Relaxed crystal structures

Y2Fe3Si5 (P4/mnc), relaxed in r2SCAN:
{"group": "P4/mnc", "cell": {"a": 10.304, "c": 5.504}, "sites": [["Y", "8h", 0.0689, 0.2371, 0], ["Fe", "8h", 0.3759, 0.3539, 0], ["Fe", "4d", 0, 0.5, 0.25], ["Si", "8g", 0.1777, 0.6777, 0.25], ["Si", "4e", 0, 0, 0.2757], ["Si", "8h", 0.1785, 0.4802, 0]]}

Y2Fe3Si6 (P-3m1), relaxed in r2SCAN:
{"group": "P-3m1", "cell": {"a": 3.872, "c": 12.964}, "sites": [["Y", "2d", "2/3", "1/3", 0.195], ["Fe", "1a", 0, 0, 0], ["Fe", "2d", "1/3", "2/3", 0.3759], ["Si", "2d", "1/3", "2/3", 0.0485], ["Si", "2c", 0, 0, 0.3441], ["Si", "2d", "2/3", "1/3", 0.4465]]}

Y2Co3Si6 (P-3m1), relaxed in r2SCAN:
{"group": "P-3m1", "cell": {"a": 3.843, "c": 12.948}, "sites": [["Y", "2d", "2/3", "1/3", 0.1932], ["Co", "1a", 0, 0, 0], ["Co", "2d", "1/3", "2/3", 0.3809], ["Si", "2d", "1/3", "2/3", 0.0476], ["Si", "2c", 0, 0, 0.3417], ["Si", "2d", "2/3", "1/3", 0.4433]]}

YCo2Si3 (P-3m1), relaxed in r2SCAN:
{"group": "P-3m1", "cell": {"a": 3.834, "c": 6.795}, "sites": [["Y", "1a", 0, 0, 0], ["Co", "2d", "1/3", "2/3", 0.6091], ["Si", "2d", "1/3", "2/3", 0.2735], ["Si", "1b", 0, 0, 0.5]]}

Y2Be3Si5 (P-3m1), relaxed in r2SCAN:
{"group": "P-3m1", "cell": {"a": 7.825, "c": 6.518}, "sites": [["Y", "1a", 0, 0, 0], ["Y", "3e", 0.5, 0, 0], ["Be", "6i", 0.1678, 0.8322, 0.6524], ["Si", "2d", "2/3", "1/3", 0.6412], ["Si", "2d", "2/3", "1/3", 0.2762], ["Si", "6i", 0.162, 0.838, 0.282]]}

Y2Ni3Si6 (P-3m1), relaxed in r2SCAN:
{"group": "P-3m1", "cell": {"a": 3.84, "c": 13.311}, "sites": [["Y", "2d", "2/3", "1/3", 0.1933], ["Ni", "1a", 0, 0, 0], ["Ni", "2d", "1/3", "2/3", 0.3866], ["Si", "2d", "1/3", "2/3", 0.0499], ["Si", "2c", 0, 0, 0.3328], ["Si", "2d", "2/3", "1/3", 0.4403]]}

YTcSi3 (I4mm), relaxed in r2SCAN:
{"group": "I4mm", "cell": {"a": 4.145, "c": 10.154}, "sites": [["Y", "2a", 0, 0, 0], ["Tc", "2a", 0, 0, 0.6632], ["Si", "2a", 0, 0, 0.4314], ["Si", "4b", 0, 0.5, 0.2724]]}

YFe2Si3 (P-3m1), relaxed in r2SCAN:
{"group": "P-3m1", "cell": {"a": 3.87, "c": 6.68}, "sites": [["Y", "1a", 0, 0, 0], ["Fe", "2d", "1/3", "2/3", 0.6188], ["Si", "2d", "1/3", "2/3", 0.2777], ["Si", "1b", 0, 0, 0.5]]}

YFe2Si3 (P-3m1), relaxed in PBEsol:
{"group": "P-3m1", "cell": {"a": 3.856, "c": 6.58}, "sites": [["Y", "1a", 0, 0, 0], ["Fe", "2d", "1/3", "2/3", 0.6206], ["Si", "2d", "1/3", "2/3", 0.275], ["Si", "1b", 0, 0, 0.5]]}

YCo2Si4 (R-3m), relaxed in r2SCAN:
{"group": "R-3m", "cell": {"a": 3.832, "c": 23.822}, "sites": [["Y", "3a", 0, 0, 0], ["Co", "6c", 0, 0, 0.2317], ["Si", "6c", 0, 0, 0.4134], ["Si", "6c", 0, 0, 0.1361]]}
